Relaxed structures from a DFT study of these cases:
- a single Mo adatom on W(110)
- a 2-atom Mo cluster on W(110)
- a 3-atom Mo cluster on W(110)
- a 4-atom Mo cluster on W(110)
- a 5-atom Mo cluster on W(110)
- a 6-atom Mo cluster on W(110)

They can include metastable forms and reference structures, such as a clean host or a free molecule. Learned potentials proposed many of the starting structures, and made any amorphous part.

A slab (MoW96), relaxed in r2SCAN+rVV10 with the first 48 atoms held:
97
Lattice="10.9521 -7.7443 0 7.3014 10.3257 0 0 0 25.2" pbc="T T F"
W 7.301 -5.163 2
W 10.039 -5.163 2
W 3.651 -2.581 2
W 6.389 -2.581 2
W 9.127 -2.581 2
W 11.865 -2.581 2
W 0 0 2
W 2.738 0 2
W 5.476 0 2
W 8.214 0 2
W 10.952 0 2
W 13.69 0 2
W 1.825 2.581 2
W 4.563 2.581 2
W 7.301 2.581 2
W 10.039 2.581 2
W 12.778 2.581 2
W 15.516 2.581 2
W 3.651 5.163 2
W 6.389 5.163 2
W 9.127 5.163 2
W 11.865 5.163 2
W 5.476 7.744 2
W 8.214 7.744 2
W 9.127 -6.454 4.236
W 5.476 -3.872 4.236
W 8.214 -3.872 4.236
W 10.952 -3.872 4.236
W 1.825 -1.291 4.236
W 4.563 -1.291 4.236
W 7.301 -1.291 4.236
W 10.039 -1.291 4.236
W 12.778 -1.291 4.236
W 0.913 1.291 4.236
W 3.651 1.291 4.236
W 6.389 1.291 4.236
W 9.127 1.291 4.236
W 11.865 1.291 4.236
W 14.603 1.291 4.236
W 2.738 3.872 4.236
W 5.476 3.872 4.236
W 8.214 3.872 4.236
W 10.952 3.872 4.236
W 13.69 3.872 4.236
W 4.563 6.454 4.236
W 7.301 6.454 4.236
W 10.039 6.454 4.236
W 6.389 9.035 4.236
W 10.948 -7.741 6.479
W 7.306 -5.166 6.479
W 10.042 -5.16 6.481
W 3.651 -2.581 6.483
W 6.394 -2.589 6.48
W 9.13 -2.579 6.482
W 11.865 -2.581 6.485
W 2.73 0.002 6.48
W 5.459 -0.024 6.452
W 8.208 -0.004 6.483
W 10.944 0.006 6.49
W 13.69 -0.001 6.485
W 1.826 2.585 6.482
W 4.562 2.574 6.483
W 7.301 2.582 6.463
W 10.041 2.588 6.483
W 12.777 2.578 6.482
W 15.514 2.578 6.481
W 3.66 5.157 6.49
W 6.395 5.166 6.483
W 9.144 5.187 6.452
W 11.873 5.161 6.48
W 5.473 7.742 6.482
W 8.209 7.751 6.48
W 9.127 -6.453 8.639
W 11.858 -6.451 8.641
W 5.483 -3.877 8.637
W 8.219 -3.878 8.641
W 10.957 -3.865 8.645
W 1.819 -1.286 8.637
W 4.566 -1.287 8.618
W 7.318 -1.306 8.647
W 12.778 -1.291 8.643
W 3.631 1.302 8.647
W 6.372 1.264 8.65
W 14.598 1.284 8.645
W 17.336 1.296 8.641
W 8.234 3.897 8.65
W 10.972 3.862 8.647
W 13.697 3.869 8.641
W 10.037 6.449 8.618
W 7.284 6.468 8.647
W 10.041 -1.28 8.652
W 9.093 1.314 8.742
W 11.855 1.286 8.652
W 5.508 3.85 8.744
W 2.747 3.877 8.653
W 4.562 6.444 8.653
Mo 7.292 2.589 10.484

A slab (MoW96), relaxed in RPBE with the first 48 atoms held:
97
Lattice="11.0765 -7.8323 0 7.3843 10.443 0 0 0 25.4863" pbc="T T F"
W 7.384 -5.222 2.023
W 10.153 -5.222 2.023
W 3.692 -2.61 2.023
W 6.462 -2.61 2.023
W 9.231 -2.61 2.023
W 12 -2.61 2.023
W 0 0 2.023
W 2.769 0 2.023
W 5.538 0 2.023
W 8.307 0 2.023
W 11.076 0 2.023
W 13.846 0 2.023
W 1.846 2.61 2.023
W 4.615 2.61 2.023
W 7.384 2.61 2.023
W 10.153 2.61 2.023
W 12.923 2.61 2.023
W 15.692 2.61 2.023
W 3.693 5.222 2.023
W 6.462 5.222 2.023
W 9.231 5.222 2.023
W 12 5.222 2.023
W 5.538 7.832 2.023
W 8.307 7.832 2.023
W 9.231 -6.527 4.284
W 5.538 -3.916 4.284
W 8.307 -3.916 4.284
W 11.076 -3.916 4.284
W 1.846 -1.306 4.284
W 4.615 -1.306 4.284
W 7.384 -1.306 4.284
W 10.153 -1.306 4.284
W 12.923 -1.306 4.284
W 0.923 1.306 4.284
W 3.692 1.306 4.284
W 6.462 1.306 4.284
W 9.231 1.306 4.284
W 12 1.306 4.284
W 14.769 1.306 4.284
W 2.769 3.916 4.284
W 5.538 3.916 4.284
W 8.307 3.916 4.284
W 11.076 3.916 4.284
W 13.846 3.916 4.284
W 4.615 6.527 4.284
W 7.384 6.527 4.284
W 10.153 6.527 4.284
W 6.462 9.138 4.284
W 5.521 -0.025 6.523
W 7.384 2.611 6.537
W 9.248 5.247 6.523
W 11.072 -7.829 6.551
W 7.389 -5.225 6.551
W 10.156 -5.218 6.553
W 3.692 -2.611 6.556
W 6.466 -2.618 6.553
W 9.233 -2.608 6.555
W 12 -2.61 6.558
W 2.761 0.003 6.553
W 8.3 -0.002 6.558
W 11.067 0.007 6.563
W 13.845 -0.001 6.558
W 1.848 2.614 6.555
W 4.615 2.603 6.558
W 10.154 2.618 6.558
W 12.921 2.607 6.555
W 15.69 2.608 6.553
W 3.702 5.214 6.564
W 6.468 5.224 6.558
W 12.008 5.219 6.553
W 5.535 7.83 6.555
W 8.302 7.839 6.553
W 9.23 -6.527 8.731
W 11.992 -6.524 8.732
W 5.545 -3.921 8.728
W 8.312 -3.923 8.732
W 11.08 -3.911 8.736
W 1.84 -1.301 8.729
W 4.617 -1.302 8.709
W 7.399 -1.323 8.738
W 10.153 -1.293 8.744
W 12.923 -1.305 8.734
W 3.671 1.314 8.738
W 6.443 1.279 8.748
W 11.988 1.301 8.744
W 14.765 1.3 8.736
W 17.533 1.312 8.732
W 2.78 3.92 8.744
W 8.327 3.942 8.748
W 11.098 3.908 8.738
W 13.854 3.913 8.731
W 4.615 6.516 8.744
W 7.369 6.544 8.738
W 10.152 6.524 8.709
W 9.197 1.329 8.838
W 5.571 3.893 8.839
Mo 7.376 2.616 10.595

A slab (MoW96), relaxed in PBEsol with the first 48 atoms held:
97
Lattice="10.9275 -7.7269 0 7.285 10.3025 0 0 0 25.1433" pbc="T T F"
W 7.285 -5.151 1.995
W 10.017 -5.151 1.995
W 3.643 -2.575 1.995
W 6.375 -2.575 1.995
W 9.106 -2.575 1.995
W 11.838 -2.575 1.995
W 0 0 1.995
W 2.732 0 1.995
W 5.464 0 1.995
W 8.195 0 1.995
W 10.927 0 1.995
W 13.659 0 1.995
W 1.821 2.575 1.995
W 4.553 2.575 1.995
W 7.285 2.575 1.995
W 10.017 2.575 1.995
W 12.749 2.575 1.995
W 15.481 2.575 1.995
W 3.643 5.151 1.995
W 6.375 5.151 1.995
W 9.106 5.151 1.995
W 11.838 5.151 1.995
W 5.464 7.727 1.995
W 8.195 7.727 1.995
W 9.106 -6.439 4.227
W 5.464 -3.863 4.227
W 8.195 -3.863 4.227
W 10.927 -3.863 4.227
W 1.821 -1.288 4.227
W 4.553 -1.288 4.227
W 7.285 -1.288 4.227
W 10.017 -1.288 4.227
W 12.749 -1.288 4.227
W 0.911 1.288 4.227
W 3.643 1.288 4.227
W 6.375 1.288 4.227
W 9.106 1.288 4.227
W 11.838 1.288 4.227
W 14.57 1.288 4.227
W 2.732 3.863 4.227
W 5.464 3.863 4.227
W 8.195 3.863 4.227
W 10.927 3.863 4.227
W 13.659 3.863 4.227
W 4.553 6.439 4.227
W 7.285 6.44 4.227
W 10.017 6.44 4.227
W 6.375 9.015 4.227
W 5.447 -0.023 6.434
W 7.285 2.576 6.445
W 9.123 5.174 6.434
W 10.924 -7.724 6.459
W 7.289 -5.154 6.458
W 10.019 -5.148 6.461
W 3.642 -2.576 6.465
W 6.379 -2.582 6.461
W 9.109 -2.573 6.463
W 11.839 -2.574 6.466
W 2.724 0.003 6.462
W 8.191 -0.003 6.465
W 10.919 0.006 6.471
W 13.659 -0.001 6.466
W 1.823 2.579 6.463
W 4.552 2.57 6.465
W 10.018 2.581 6.465
W 12.747 2.572 6.463
W 15.479 2.573 6.461
W 3.651 5.145 6.471
W 11.846 5.149 6.461
W 6.38 5.154 6.465
W 5.461 7.725 6.463
W 8.19 7.733 6.462
W 9.106 -6.439 8.612
W 11.83 -6.437 8.614
W 5.47 -3.867 8.611
W 8.2 -3.87 8.613
W 10.931 -3.859 8.617
W 1.815 -1.284 8.611
W 4.555 -1.286 8.594
W 7.3 -1.306 8.621
W 10.017 -1.277 8.626
W 12.749 -1.288 8.616
W 3.62 1.296 8.621
W 6.354 1.258 8.623
W 11.828 1.284 8.626
W 14.567 1.283 8.617
W 17.297 1.294 8.614
W 2.741 3.868 8.627
W 8.217 3.892 8.623
W 10.95 3.855 8.621
W 13.667 3.861 8.613
W 4.552 6.429 8.627
W 10.015 6.437 8.594
W 7.27 6.457 8.621
W 9.073 1.311 8.714
W 5.496 3.841 8.715
Mo 7.277 2.581 10.441

A slab (Mo2W96), relaxed in r2SCAN+rVV10 with the first 48 atoms held:
98
Lattice="10.9521 -7.7443 0 7.3014 10.3257 0 0 0 25.2" pbc="T T F"
W 7.301 -5.163 2
W 10.039 -5.163 2
W 3.651 -2.581 2
W 6.389 -2.581 2
W 9.127 -2.581 2
W 11.865 -2.581 2
W 0 0 2
W 2.738 0 2
W 5.476 0 2
W 8.214 0 2
W 10.952 0 2
W 13.69 0 2
W 1.825 2.581 2
W 4.563 2.581 2
W 7.301 2.581 2
W 10.039 2.581 2
W 12.778 2.581 2
W 15.516 2.581 2
W 3.651 5.163 2
W 6.389 5.163 2
W 9.127 5.163 2
W 11.865 5.163 2
W 5.476 7.744 2
W 8.214 7.744 2
W 9.127 -6.454 4.236
W 5.476 -3.872 4.236
W 8.214 -3.872 4.236
W 10.952 -3.872 4.236
W 1.825 -1.291 4.236
W 4.563 -1.291 4.236
W 7.301 -1.291 4.236
W 10.039 -1.291 4.236
W 12.778 -1.291 4.236
W 0.913 1.291 4.236
W 3.651 1.291 4.236
W 6.389 1.291 4.236
W 9.127 1.291 4.236
W 11.865 1.291 4.236
W 14.603 1.291 4.236
W 2.738 3.872 4.236
W 5.476 3.872 4.236
W 8.214 3.872 4.236
W 10.952 3.872 4.236
W 13.69 3.872 4.236
W 4.563 6.454 4.236
W 7.301 6.454 4.236
W 10.039 6.454 4.236
W 6.389 9.035 4.236
W 10.041 -5.166 6.473
W 12.776 -5.159 6.473
W 3.652 -2.583 6.482
W 6.393 -2.584 6.487
W 9.131 -2.582 6.486
W 11.887 -2.562 6.46
W 2.734 0 6.486
W 5.472 0.002 6.487
W 8.212 0.001 6.482
W 10.948 0.005 6.482
W 13.686 0.006 6.483
W 4.561 2.586 6.49
W 7.298 2.578 6.481
W 10.037 2.583 6.48
W 12.772 2.583 6.48
W 15.499 2.57 6.462
W 18.231 2.563 6.46
W 3.667 5.175 6.462
W 6.394 5.161 6.479
W 9.13 5.161 6.48
W 11.868 5.166 6.481
W 14.605 5.158 6.49
W 5.48 7.738 6.483
W 8.218 7.739 6.482
W 4.565 -1.287 8.649
W 7.3 -1.295 8.648
W 12.769 -1.28 8.627
W 9.122 1.297 8.644
W 11.858 1.301 8.641
W 14.61 1.313 8.624
W 5.48 3.861 8.647
W 8.214 3.869 8.641
W 10.952 3.876 8.641
W 13.687 3.883 8.647
W 4.556 6.431 8.624
W 7.308 6.443 8.641
W 10.044 6.448 8.644
W 6.397 9.025 8.627
W 9.159 -6.442 8.693
W 5.492 -3.872 8.653
W 8.212 -3.873 8.71
W 13.658 -3.884 8.693
W 10.946 -3.822 8.695
W 1.845 -1.304 8.653
W 10.02 -1.277 8.653
W 0.918 1.24 8.695
W 3.653 1.291 8.71
W 6.373 1.291 8.653
Mo 12.624 -5.204 10.628
Mo 10.192 -5.122 10.627

A slab (Mo2W96), relaxed in RPBE with the first 48 atoms held:
98
Lattice="11.0765 -7.8323 0 7.3843 10.443 0 0 0 25.4863" pbc="T T F"
W 7.384 -5.222 2.023
W 10.153 -5.222 2.023
W 3.692 -2.61 2.023
W 6.462 -2.61 2.023
W 9.231 -2.61 2.023
W 12 -2.61 2.023
W 0 0 2.023
W 2.769 0 2.023
W 5.538 0 2.023
W 8.307 0 2.023
W 11.076 0 2.023
W 13.846 0 2.023
W 1.846 2.61 2.023
W 4.615 2.61 2.023
W 7.384 2.61 2.023
W 10.153 2.61 2.023
W 12.923 2.61 2.023
W 15.692 2.61 2.023
W 3.693 5.222 2.023
W 6.462 5.222 2.023
W 9.231 5.222 2.023
W 12 5.222 2.023
W 5.538 7.832 2.023
W 8.307 7.832 2.023
W 9.231 -6.527 4.284
W 5.538 -3.916 4.284
W 8.307 -3.916 4.284
W 11.076 -3.916 4.284
W 1.846 -1.306 4.284
W 4.615 -1.306 4.284
W 7.384 -1.306 4.284
W 10.153 -1.306 4.284
W 12.923 -1.306 4.284
W 0.923 1.306 4.284
W 3.692 1.306 4.284
W 6.462 1.306 4.284
W 9.231 1.306 4.284
W 12 1.306 4.284
W 14.769 1.306 4.284
W 2.769 3.916 4.284
W 5.538 3.916 4.284
W 8.307 3.916 4.284
W 11.076 3.916 4.284
W 13.846 3.916 4.284
W 4.615 6.527 4.284
W 7.384 6.527 4.284
W 10.153 6.527 4.284
W 6.462 9.138 4.284
W 10.156 -5.225 6.549
W 12.92 -5.218 6.549
W 12.024 -2.592 6.533
W 15.675 2.599 6.533
W 18.436 2.592 6.533
W 3.709 5.234 6.533
W 3.694 -2.612 6.555
W 6.467 -2.614 6.561
W 9.237 -2.611 6.56
W 2.763 0.001 6.56
W 5.533 0.003 6.561
W 8.305 0.001 6.555
W 11.072 0.005 6.554
W 13.842 0.007 6.556
W 4.611 2.616 6.564
W 7.38 2.608 6.554
W 10.15 2.613 6.552
W 12.917 2.613 6.552
W 6.467 5.22 6.552
W 9.233 5.22 6.552
W 12.003 5.225 6.554
W 14.772 5.217 6.564
W 5.542 7.826 6.556
W 8.312 7.827 6.554
W 5.554 -3.917 8.744
W 4.616 -1.303 8.74
W 7.384 -1.308 8.74
W 10.136 -1.288 8.743
W 12.916 -1.293 8.716
W 6.445 1.307 8.744
W 9.226 1.315 8.734
W 11.993 1.316 8.732
W 14.776 1.328 8.715
W 5.54 3.908 8.738
W 8.307 3.913 8.732
W 11.076 3.919 8.732
W 13.843 3.925 8.738
W 4.608 6.505 8.715
W 7.391 6.516 8.732
W 10.158 6.518 8.734
W 6.468 9.125 8.716
W 9.248 9.121 8.743
W 9.265 -6.514 8.791
W 8.303 -3.914 8.802
W 11.069 -3.863 8.798
W 13.811 -3.929 8.791
W 0.931 1.252 8.798
W 3.697 1.303 8.802
Mo 12.768 -5.26 10.746
Mo 10.308 -5.183 10.746

A slab (Mo2W96), relaxed in PBEsol with the first 48 atoms held:
98
Lattice="10.9275 -7.7269 0 7.285 10.3025 0 0 0 25.1433" pbc="T T F"
W 7.285 -5.151 1.995
W 10.017 -5.151 1.995
W 3.643 -2.575 1.995
W 6.375 -2.575 1.995
W 9.106 -2.575 1.995
W 11.838 -2.575 1.995
W 0 0 1.995
W 2.732 0 1.995
W 5.464 0 1.995
W 8.195 0 1.995
W 10.927 0 1.995
W 13.659 0 1.995
W 1.821 2.575 1.995
W 4.553 2.575 1.995
W 7.285 2.575 1.995
W 10.017 2.575 1.995
W 12.749 2.575 1.995
W 15.481 2.575 1.995
W 3.643 5.151 1.995
W 6.375 5.151 1.995
W 9.106 5.151 1.995
W 11.838 5.151 1.995
W 5.464 7.727 1.995
W 8.195 7.727 1.995
W 9.106 -6.439 4.227
W 5.464 -3.863 4.227
W 8.195 -3.863 4.227
W 10.927 -3.863 4.227
W 1.821 -1.288 4.227
W 4.553 -1.288 4.227
W 7.285 -1.288 4.227
W 10.017 -1.288 4.227
W 12.749 -1.288 4.227
W 0.911 1.288 4.227
W 3.643 1.288 4.227
W 6.375 1.288 4.227
W 9.106 1.288 4.227
W 11.838 1.288 4.227
W 14.57 1.288 4.227
W 2.732 3.863 4.227
W 5.464 3.863 4.227
W 8.195 3.863 4.227
W 10.927 3.863 4.227
W 13.659 3.863 4.227
W 4.553 6.439 4.227
W 7.285 6.44 4.227
W 10.017 6.44 4.227
W 6.375 9.015 4.227
W 11.86 -2.558 6.442
W 15.466 2.566 6.444
W 18.191 2.558 6.442
W 3.657 5.161 6.444
W 7.288 -5.154 6.471
W 10.019 -5.153 6.455
W 12.747 -5.149 6.455
W 3.645 -2.577 6.463
W 6.379 -2.578 6.468
W 9.11 -2.575 6.467
W 2.728 0 6.467
W 5.459 0.003 6.468
W 8.193 0.001 6.463
W 10.923 0.005 6.463
W 13.656 0.007 6.466
W 4.55 2.579 6.472
W 7.281 2.572 6.462
W 10.014 2.577 6.46
W 12.744 2.578 6.461
W 6.379 5.149 6.46
W 9.109 5.149 6.46
W 11.842 5.155 6.462
W 5.467 7.72 6.466
W 8.2 7.722 6.463
W 5.478 -3.865 8.627
W 4.555 -1.287 8.623
W 7.283 -1.288 8.623
W 9.999 -1.268 8.626
W 12.742 -1.273 8.601
W 6.36 1.289 8.627
W 9.103 1.299 8.616
W 11.834 1.299 8.616
W 14.577 1.31 8.6
W 5.467 3.857 8.62
W 8.196 3.861 8.614
W 10.927 3.866 8.614
W 13.656 3.87 8.62
W 4.546 6.418 8.6
W 7.289 6.428 8.616
W 10.02 6.428 8.616
W 6.381 9 8.601
W 9.124 8.995 8.626
W 9.138 -6.429 8.666
W 8.19 -3.86 8.68
W 13.627 -3.874 8.666
W 10.922 -3.807 8.667
W 0.916 1.232 8.667
W 3.648 1.284 8.68
Mo 12.588 -5.183 10.591
Mo 10.178 -5.119 10.591

A slab (Mo3W96), relaxed in r2SCAN+rVV10 with the first 48 atoms held:
99
Lattice="10.9521 -7.7443 0 7.3014 10.3257 0 0 0 25.2" pbc="T T F"
W 7.301 -5.163 2
W 10.039 -5.163 2
W 3.651 -2.581 2
W 6.389 -2.581 2
W 9.127 -2.581 2
W 11.865 -2.581 2
W 0 0 2
W 2.738 0 2
W 5.476 0 2
W 8.214 0 2
W 10.952 0 2
W 13.69 0 2
W 1.825 2.581 2
W 4.563 2.581 2
W 7.301 2.581 2
W 10.039 2.581 2
W 12.778 2.581 2
W 15.516 2.581 2
W 3.651 5.163 2
W 6.389 5.163 2
W 9.127 5.163 2
W 11.865 5.163 2
W 5.476 7.744 2
W 8.214 7.744 2
W 9.127 -6.454 4.236
W 5.476 -3.872 4.236
W 8.214 -3.872 4.236
W 10.952 -3.872 4.236
W 1.825 -1.291 4.236
W 4.563 -1.291 4.236
W 7.301 -1.291 4.236
W 10.039 -1.291 4.236
W 12.778 -1.291 4.236
W 0.913 1.291 4.236
W 3.651 1.291 4.236
W 6.389 1.291 4.236
W 9.127 1.291 4.236
W 11.865 1.291 4.236
W 14.603 1.291 4.236
W 2.738 3.872 4.236
W 5.476 3.872 4.236
W 8.214 3.872 4.236
W 10.952 3.872 4.236
W 13.69 3.872 4.236
W 4.563 6.454 4.236
W 7.301 6.454 4.236
W 10.039 6.454 4.236
W 6.389 9.035 4.236
W 10.037 -5.163 6.478
W 12.778 -5.159 6.491
W 6.389 -2.584 6.478
W 9.129 -2.578 6.471
W 11.873 -2.56 6.468
W 2.738 0 6.495
W 5.479 0.002 6.491
W 8.232 0.015 6.468
W 10.964 0.017 6.46
W 13.699 -0.003 6.482
W 4.561 2.578 6.481
W 7.296 2.585 6.483
W 10.033 2.589 6.482
W 12.775 2.578 6.484
W 15.511 2.563 6.463
W 18.249 2.579 6.489
W 14.586 5.139 6.471
W 3.656 5.159 6.483
W 6.389 5.163 6.478
W 9.119 5.166 6.48
W 11.849 5.152 6.463
W 5.482 7.739 6.48
W 8.217 7.748 6.481
W 10.952 7.739 6.489
W 12.786 -1.302 8.626
W 9.113 1.295 8.626
W 11.851 1.272 8.619
W 14.623 1.289 8.625
W 5.476 3.873 8.645
W 8.205 3.879 8.642
W 10.944 3.891 8.624
W 13.679 3.856 8.638
W 4.573 6.448 8.642
W 7.303 6.456 8.639
W 10.034 6.467 8.647
W 6.404 9.034 8.647
W 11.864 -6.451 8.723
W 9.124 -6.44 8.688
W 5.49 -3.871 8.689
W 8.198 -3.894 8.708
W 10.986 -3.88 8.718
W 1.838 -1.273 8.66
W 4.566 -1.29 8.722
W 7.283 -1.261 8.718
W 10.024 -1.313 8.677
W 3.647 1.285 8.658
W 6.369 1.297 8.658
W 2.751 3.856 8.658
Mo 9.979 -5.09 10.618
Mo 6.479 -2.614 10.619
Mo 9.079 -2.648 10.652

A slab (Mo3W96), relaxed in RPBE with the first 48 atoms held:
99
Lattice="11.0765 -7.8323 0 7.3843 10.443 0 0 0 25.4863" pbc="T T F"
W 7.384 -5.222 2.023
W 10.153 -5.222 2.023
W 3.692 -2.61 2.023
W 6.462 -2.61 2.023
W 9.231 -2.61 2.023
W 12 -2.61 2.023
W 0 0 2.023
W 2.769 0 2.023
W 5.538 0 2.023
W 8.307 0 2.023
W 11.076 0 2.023
W 13.846 0 2.023
W 1.846 2.61 2.023
W 4.615 2.61 2.023
W 7.384 2.61 2.023
W 10.153 2.61 2.023
W 12.923 2.61 2.023
W 15.692 2.61 2.023
W 3.693 5.222 2.023
W 6.462 5.222 2.023
W 9.231 5.222 2.023
W 12 5.222 2.023
W 5.538 7.832 2.023
W 8.307 7.832 2.023
W 9.231 -6.527 4.284
W 5.538 -3.916 4.284
W 8.307 -3.916 4.284
W 11.076 -3.916 4.284
W 1.846 -1.306 4.284
W 4.615 -1.306 4.284
W 7.384 -1.306 4.284
W 10.153 -1.306 4.284
W 12.923 -1.306 4.284
W 0.923 1.306 4.284
W 3.692 1.306 4.284
W 6.462 1.306 4.284
W 9.231 1.306 4.284
W 12 1.306 4.284
W 14.769 1.306 4.284
W 2.769 3.916 4.284
W 5.538 3.916 4.284
W 8.307 3.916 4.284
W 11.076 3.916 4.284
W 13.846 3.916 4.284
W 4.615 6.527 4.284
W 7.384 6.527 4.284
W 10.153 6.527 4.284
W 6.462 9.138 4.284
W 9.232 -2.609 6.548
W 12.006 -2.587 6.54
W 8.328 0.014 6.54
W 11.089 0.017 6.532
W 15.687 2.591 6.534
W 6.461 5.222 6.55
W 11.983 5.211 6.534
W 14.751 5.196 6.543
W 10.15 -5.221 6.554
W 12.921 -5.216 6.565
W 6.463 -2.614 6.554
W 2.769 0.001 6.569
W 5.544 0.001 6.565
W 13.855 -0.003 6.555
W 4.613 2.607 6.554
W 7.379 2.613 6.555
W 10.147 2.619 6.555
W 12.92 2.608 6.557
W 18.456 2.61 6.564
W 3.696 5.217 6.555
W 9.223 5.225 6.552
W 5.544 7.827 6.553
W 8.311 7.838 6.554
W 11.078 7.827 6.564
W 12.931 -1.314 8.715
W 3.689 1.301 8.748
W 6.445 1.316 8.747
W 9.22 1.31 8.715
W 11.985 1.285 8.709
W 14.789 1.302 8.715
W 2.784 3.905 8.747
W 5.541 3.921 8.735
W 8.3 3.924 8.733
W 11.067 3.935 8.714
W 13.831 3.895 8.723
W 4.625 6.522 8.734
W 7.385 6.528 8.729
W 10.146 6.538 8.737
W 6.474 9.135 8.737
W 9.227 -6.512 8.788
W 5.554 -3.914 8.788
W 8.288 -3.944 8.81
W 11.113 -3.923 8.82
W 1.858 -1.288 8.753
W 4.615 -1.302 8.813
W 7.365 -1.274 8.82
W 10.136 -1.331 8.778
W 0.926 1.307 8.813
Mo 10.096 -5.144 10.736
Mo 6.554 -2.639 10.736
Mo 9.176 -2.687 10.774

A slab (Mo3W96), relaxed in PBEsol with the first 48 atoms held:
99
Lattice="10.9275 -7.7269 0 7.285 10.3025 0 0 0 25.1433" pbc="T T F"
W 7.285 -5.151 1.995
W 10.017 -5.151 1.995
W 3.643 -2.575 1.995
W 6.375 -2.575 1.995
W 9.106 -2.575 1.995
W 11.838 -2.575 1.995
W 0 0 1.995
W 2.732 0 1.995
W 5.464 0 1.995
W 8.195 0 1.995
W 10.927 0 1.995
W 13.659 0 1.995
W 1.821 2.575 1.995
W 4.553 2.575 1.995
W 7.285 2.575 1.995
W 10.017 2.575 1.995
W 12.749 2.575 1.995
W 15.481 2.575 1.995
W 3.643 5.151 1.995
W 6.375 5.151 1.995
W 9.106 5.151 1.995
W 11.838 5.151 1.995
W 5.464 7.727 1.995
W 8.195 7.727 1.995
W 9.106 -6.439 4.227
W 5.464 -3.863 4.227
W 8.195 -3.863 4.227
W 10.927 -3.863 4.227
W 1.821 -1.288 4.227
W 4.553 -1.288 4.227
W 7.285 -1.288 4.227
W 10.017 -1.288 4.227
W 12.749 -1.288 4.227
W 0.911 1.288 4.227
W 3.643 1.288 4.227
W 6.375 1.288 4.227
W 9.106 1.288 4.227
W 11.838 1.288 4.227
W 14.57 1.288 4.227
W 2.732 3.863 4.227
W 5.464 3.863 4.227
W 8.195 3.863 4.227
W 10.927 3.863 4.227
W 13.659 3.863 4.227
W 4.553 6.439 4.227
W 7.285 6.44 4.227
W 10.017 6.44 4.227
W 6.375 9.015 4.227
W 11.844 -2.555 6.45
W 8.213 0.012 6.45
W 10.938 0.015 6.443
W 15.478 2.558 6.445
W 11.822 5.143 6.445
W 10.015 -5.151 6.461
W 12.749 -5.147 6.473
W 6.375 -2.577 6.461
W 9.107 -2.574 6.454
W 2.732 0.001 6.477
W 5.468 0.001 6.473
W 13.668 -0.004 6.464
W 4.551 2.572 6.463
W 7.28 2.578 6.464
W 10.01 2.583 6.464
W 12.746 2.572 6.467
W 18.21 2.575 6.472
W 3.646 5.147 6.464
W 14.553 5.127 6.451
W 6.375 5.152 6.457
W 9.1 5.155 6.461
W 5.47 7.722 6.461
W 8.2 7.733 6.462
W 10.928 7.724 6.472
W 1.833 -1.271 8.637
W 12.76 -1.294 8.6
W 3.641 1.285 8.631
W 6.359 1.302 8.631
W 9.096 1.296 8.6
W 11.824 1.268 8.596
W 14.589 1.284 8.6
W 13.642 3.839 8.608
W 2.75 3.854 8.631
W 5.47 3.872 8.615
W 8.191 3.872 8.617
W 10.917 3.88 8.6
W 4.563 6.437 8.617
W 7.285 6.439 8.611
W 10.008 6.449 8.621
W 6.387 9.01 8.621
W 9.102 -6.429 8.664
W 5.475 -3.864 8.664
W 8.173 -3.896 8.671
W 10.965 -3.866 8.693
W 4.552 -1.284 8.69
W 7.27 -1.253 8.693
W 10.003 -1.308 8.654
W 0.914 1.289 8.69
Mo 9.942 -5.061 10.583
Mo 9.049 -2.656 10.618
Mo 6.485 -2.616 10.583

A slab (Mo4W96), relaxed in r2SCAN+rVV10 with the first 48 atoms held:
100
Lattice="10.9521 -7.7443 0 7.3014 10.3257 0 0 0 25.2" pbc="T T F"
W 7.301 -5.163 2
W 10.039 -5.163 2
W 3.651 -2.581 2
W 6.389 -2.581 2
W 9.127 -2.581 2
W 11.865 -2.581 2
W 0 0 2
W 2.738 0 2
W 5.476 0 2
W 8.214 0 2
W 10.952 0 2
W 13.69 0 2
W 1.825 2.581 2
W 4.563 2.581 2
W 7.301 2.581 2
W 10.039 2.581 2
W 12.778 2.581 2
W 15.516 2.581 2
W 3.651 5.163 2
W 6.389 5.163 2
W 9.127 5.163 2
W 11.865 5.163 2
W 5.476 7.744 2
W 8.214 7.744 2
W 9.127 -6.454 4.236
W 5.476 -3.872 4.236
W 8.214 -3.872 4.236
W 10.952 -3.872 4.236
W 1.825 -1.291 4.236
W 4.563 -1.291 4.236
W 7.301 -1.291 4.236
W 10.039 -1.291 4.236
W 12.778 -1.291 4.236
W 0.913 1.291 4.236
W 3.651 1.291 4.236
W 6.389 1.291 4.236
W 9.127 1.291 4.236
W 11.865 1.291 4.236
W 14.603 1.291 4.236
W 2.738 3.872 4.236
W 5.476 3.872 4.236
W 8.214 3.872 4.236
W 10.952 3.872 4.236
W 13.69 3.872 4.236
W 4.563 6.454 4.236
W 7.301 6.454 4.236
W 10.039 6.454 4.236
W 6.389 9.035 4.236
W 10.027 -5.177 6.474
W 12.774 -5.164 6.49
W 6.379 -2.597 6.474
W 9.117 -2.595 6.455
W 11.867 -2.583 6.481
W 14.602 -2.577 6.49
W 2.739 0.001 6.482
W 5.476 -0.004 6.49
W 8.212 0.001 6.481
W 10.962 0.014 6.455
W 13.7 0.016 6.474
W 4.563 2.581 6.495
W 7.305 2.582 6.49
W 10.051 2.596 6.474
W 12.789 2.598 6.467
W 15.525 2.575 6.484
W 14.591 5.146 6.467
W 6.388 5.162 6.482
W 9.123 5.167 6.481
W 11.855 5.17 6.484
W 5.481 7.743 6.481
W 8.214 7.744 6.48
W 10.947 7.746 6.481
W 7.305 10.321 6.481
W 9.149 -6.454 8.636
W 5.468 -3.851 8.636
W 1.827 -1.288 8.641
W 4.566 -1.278 8.649
W 10.039 -1.291 8.637
W 0.924 1.298 8.649
W 14.611 1.27 8.636
W 8.203 3.865 8.649
W 10.93 3.873 8.636
W 13.69 3.872 8.609
W 4.56 6.441 8.65
W 7.299 6.45 8.641
W 10.03 6.461 8.647
W 6.399 9.028 8.647
W 8.219 -3.865 8.66
W 10.961 -3.881 8.725
W 7.29 -1.285 8.725
W 12.789 -1.296 8.725
W 3.654 1.296 8.659
W 6.378 1.298 8.696
W 9.118 1.3 8.725
W 11.86 1.283 8.66
W 2.748 3.864 8.696
W 5.472 3.867 8.659
Mo 9.183 -2.5 10.703
Mo 11.729 -2.485 10.74
Mo 8.349 -0.096 10.741
Mo 10.895 -0.081 10.703
